Relaxed point defects in AsP2B3 (Cc)

Each is one defect in a periodic cell, named by the atoms that it adds and removes. Nearby atoms may have rearranged, and its site needn't be the most stable one. Unless it was free, the lattice is the bulk crystal's, which may come from another functional.

One interstitial H atom (As12B36HP24, charge +1), loosely relaxed in r2SCAN:
73
Lattice="0 -9.7947 0 6.5985 -4.8973 5.3335 -3.764 0 10.6593" pbc="T T T"
P 0.02 -5.705 0.016
P 0.009 -2.46 0.329
P 1.903 -8.992 2.683
P -0.929 -7.338 2.672
As 1.891 -5.736 2.675
P -0.936 -4.118 2.736
P 1.909 -2.438 2.723
As -0.93 -0.84 2.701
B 3.761 -8.923 3.288
B 0.928 -4.028 3.31
B 3.764 -12.322 3.379
B 1.026 -10.612 3.381
B 0.923 -7.427 3.365
B 3.846 -5.714 3.362
As -1.873 -8.976 5.329
As 3.783 -8.965 5.344
P 0.949 -7.377 5.344
P -1.866 -5.739 5.33
P 3.776 -5.721 5.339
As 0.955 -4.082 5.35
P -1.872 -2.48 5.336
P 3.786 -12.27 5.351
P 0.963 -10.612 5.351
B 5.638 -12.177 6.03
B 2.819 -10.685 5.958
B 0.074 -8.995 6.032
B 2.803 -7.286 6.029
B -0.017 -5.795 5.955
B 5.62 -5.756 5.964
B 2.908 -4.095 6.034
B -0.016 -2.389 6.027
B 5.71 -9.016 6.115
P -2.785 -4.129 7.92
As 2.84 -10.636 8.003
P 0.015 -8.992 8.004
P -2.824 -7.334 8.003
P 2.833 -7.335 8.006
As 0.009 -5.738 8
P 2.844 -4.095 8.004
P 0.012 -2.438 8.004
As -2.798 -0.813 7.978
B 4.693 -13.811 8.616
B 1.868 -8.924 8.61
B -0.961 -4.017 8.609
B 1.867 -12.323 8.689
B -0.861 -10.621 8.701
B 4.785 -10.638 8.709
B -0.97 -7.426 8.682
B 4.687 -7.43 8.701
B 1.961 -5.716 8.691
As 1.893 -8.98 10.649
P 1.893 -12.274 10.667
P -0.922 -10.608 10.677
As -3.75 -8.965 10.661
P -0.945 -7.375 10.652
P 1.896 -5.713 10.66
As -0.942 -4.078 10.663
B 0.93 -10.689 11.281
B 3.857 -9.014 11.306
B 0.907 -7.285 11.313
B -1.898 -5.789 11.285
B 3.754 -5.788 11.264
B 3.744 -12.19 11.359
B -1.805 -8.991 11.364
B 1.014 -4.093 11.356
B -1.867 -2.382 11.407
As 0.957 -10.633 13.328
P 0.911 -7.331 13.276
P 0.959 -4.093 13.333
B 2.802 -7.425 13.698
B 2.806 -13.817 13.949
B 2.901 -10.604 14.021
H 2.808 -7.859 14.925

One interstitial H atom (As12B36HP24, charge -1), loosely relaxed in r2SCAN:
73
Lattice="0 -9.7947 0 6.5985 -4.8973 5.3335 -3.764 0 10.6593" pbc="T T T"
P 0 -2.473 0.002
P 1.897 -8.988 2.662
As 1.881 -5.734 2.66
P -0.936 -4.089 2.665
P 1.889 -2.434 2.663
As -0.938 -0.834 2.663
B 3.749 -12.32 3.347
B 3.752 -8.922 3.285
B 0.915 -4.02 3.278
B 1.015 -10.61 3.356
B 0.911 -7.423 3.352
B 3.833 -5.707 3.403
P 3.771 -12.271 5.326
P 0.956 -10.614 5.329
P 6.572 -10.6 5.327
As -1.871 -8.967 5.326
As 3.762 -8.971 5.328
P 0.95 -7.374 5.335
P -1.864 -5.713 5.331
As 0.948 -4.076 5.327
P 3.77 -5.704 5.359
B 2.808 -10.69 5.94
B -0.012 -5.793 5.944
B 5.62 -12.178 6.016
B 0.079 -8.989 6.024
B 5.707 -8.982 6.023
B 2.796 -7.282 6.027
B 5.626 -5.785 5.95
B 2.896 -4.084 6.032
B -0.027 -2.387 6.013
P 5.654 -12.227 7.998
As 2.83 -10.626 7.987
P 0.019 -8.991 7.999
P 2.826 -7.336 8.003
As 0.01 -5.733 7.992
P -2.815 -4.091 7.986
P 2.834 -4.083 7.998
P 0.002 -2.433 7.994
B 4.689 -13.811 8.611
B 1.871 -8.93 8.617
B -0.965 -4.018 8.606
B 1.858 -12.309 8.682
B -0.871 -10.61 8.684
B 4.781 -10.61 8.69
B -0.976 -7.429 8.671
B 4.684 -7.421 8.685
B 1.969 -5.707 8.681
P -0.996 -7.37 10.64
P 1.93 -5.663 10.644
P 1.888 -12.243 10.657
P -0.922 -10.612 10.657
As 1.891 -8.975 10.665
P 4.715 -7.382 10.663
As -0.935 -4.074 10.653
B 3.746 -12.172 11.342
B 0.934 -10.686 11.258
B -1.82 -8.999 11.34
B 3.846 -9.007 11.34
B -1.955 -5.781 11.26
B 3.764 -5.785 11.265
B 1.034 -4.064 11.34
B -1.905 -2.381 11.342
B 0.714 -6.924 11.485
H 0.128 -5.896 11.883
P 3.773 -12.224 13.319
As 0.95 -10.629 13.305
As 3.776 -5.73 13.319
P 0.96 -4.093 13.322
P 0.947 -7.326 13.384
B 2.807 -13.809 13.938
B 2.893 -10.607 14.011
B 2.806 -7.428 14.019
As 2.83 -13.872 15.986

One interstitial H atom (As24B72HP48, atomic moments summing to 0.5 μB), relaxed in r2SCAN:
145
Lattice="-10.3625 4.8973 5.3258 -4.7165 4.8973 -10.6632 -7.5356 -9.7947 5.3271" pbc="T T T"
P -8.493 2.469 -8.006
As -5.66 4.067 -8.008
P -8.486 5.707 -7.999
B -9.472 0.893 -7.4
B -6.639 2.381 -7.314
B -9.373 4.076 -7.305
As -12.253 -4.063 -5.342
P -9.43 -2.466 -5.337
P -12.243 -0.798 -5.337
As -9.441 0.836 -5.345
P -6.606 2.431 -5.335
P -9.426 4.084 -5.324
As -12.248 5.721 -5.335
P -12.24 2.448 -4.86
B -13.229 -2.371 -4.655
B -10.397 -0.88 -4.722
B -7.572 4.011 -4.716
B -13.142 0.781 -4.558
B -7.484 0.813 -4.643
B -10.35 2.521 -4.56
B -4.752 2.527 -4.639
B -13.24 4.054 -4.643
B -10.302 5.706 -4.633
B -13.225 7.411 -4.646
P -10.366 -4.083 -2.679
P -13.206 -2.429 -2.677
P -7.543 -2.43 -2.676
As -16.02 -0.83 -2.67
As -10.369 -0.829 -2.677
As -4.713 -0.827 -2.676
P -7.534 0.817 -2.668
P -1.881 0.816 -2.662
P -16.025 2.469 -2.665
P -4.716 2.477 -2.67
As -7.537 4.067 -2.665
P -16.017 5.714 -2.666
P -10.359 5.712 -2.66
P -13.197 7.369 -2.665
P -13.201 0.788 -2.61
P -10.335 2.467 -2.606
As -13.21 4.1 -2.609
B -14.168 -4.019 -2.063
B -8.513 -4.017 -2.071
B -16.992 0.883 -2.055
B -5.679 0.892 -2.068
B -11.246 -5.704 -1.981
B -16.995 -2.522 -1.979
B -11.355 -2.52 -2.003
B -5.685 -2.52 -1.992
B -8.417 -0.809 -1.986
B -11.331 0.878 -2.033
B -14.174 2.379 -1.963
B -16.901 4.089 -1.978
B -11.238 4.091 -1.954
B -14.179 5.808 -2.02
B -14.081 -0.83 -1.942
B -8.49 2.378 -1.941
P -11.305 -5.709 -0.009
As -14.138 -4.072 -0.014
As -8.485 -4.072 -0.034
P -16.962 -2.471 -0.003
P -11.331 -2.469 -0.039
P -5.651 -2.47 -0.023
P -19.783 -0.816 -0.007
P -14.137 -0.825 0.014
P -8.478 -0.81 -0.021
P -2.82 -0.813 -0.002
As -16.962 0.827 -0.011
As -11.306 0.826 0.006
As -5.647 0.84 -0.03
P -14.141 2.429 0.006
P -8.469 2.431 0.019
P -16.96 4.087 -0.006
P -11.299 4.087 0.012
As -14.14 5.74 0.009
B -9.452 -5.782 0.6
B -6.514 -4.117 0.625
B -9.489 -2.379 0.621
B -17.931 -0.888 0.605
B -12.281 -0.889 0.612
B -6.613 -0.869 0.568
B -0.969 -0.884 0.611
B -15.108 4.017 0.611
B -9.446 4.013 0.622
B -12.187 -4.088 0.682
B -15.109 -2.391 0.69
B -3.801 -2.381 0.678
B -20.665 0.81 0.679
B -15.013 0.806 0.692
B -9.352 0.808 0.694
B -3.703 0.811 0.688
B -17.937 2.518 0.676
B -12.282 2.518 0.69
B -6.617 2.518 0.697
B -12.184 5.711 0.696
As -9.421 -5.726 2.646
P -6.579 -4.111 2.566
P -9.457 -2.431 2.569
As -17.901 -0.833 2.646
As -6.588 -0.815 2.6
P -12.24 -4.083 2.661
P -15.074 -2.44 2.657
As -12.243 -0.834 2.658
P -15.068 0.808 2.657
P -9.415 0.81 2.664
P -12.251 2.468 2.665
P -6.594 2.462 2.672
As -9.421 4.069 2.664
B -7.586 -2.534 2.969
B -10.397 -7.412 3.346
B -7.474 -5.695 3.343
B -16.044 -4.017 3.28
B -10.381 -4.011 3.262
B -18.876 -2.518 3.346
B -15.945 -0.825 3.334
B -10.284 -0.82 3.349
B -13.217 0.88 3.275
B -7.567 0.871 3.278
B -13.122 -5.705 3.36
B -13.219 -2.521 3.35
B -10.394 2.376 3.351
B -13.126 4.087 3.353
H -7.588 -2.608 4.21
P -10.364 -7.36 5.322
P -13.178 -5.706 5.334
As -16.014 -4.072 5.323
As -10.345 -4.057 5.319
P -18.846 -2.468 5.321
P -13.186 -2.471 5.328
P -16 -0.832 5.29
P -10.347 -0.822 5.331
As -13.186 0.826 5.321
P -10.363 2.428 5.327
B -11.324 -5.774 5.942
B -14.157 -0.888 5.934
B -14.064 -4.087 6.025
B -16.989 -2.382 6.006
B -11.331 -2.382 6.019
B -11.234 0.806 6.021
P -14.127 -4.085 7.995
P -16.961 -2.425 7.987
As -14.136 -0.826 7.983
B -17.928 -4.01 8.603
B -15.007 -5.712 8.687
B -15.107 -2.517 8.677
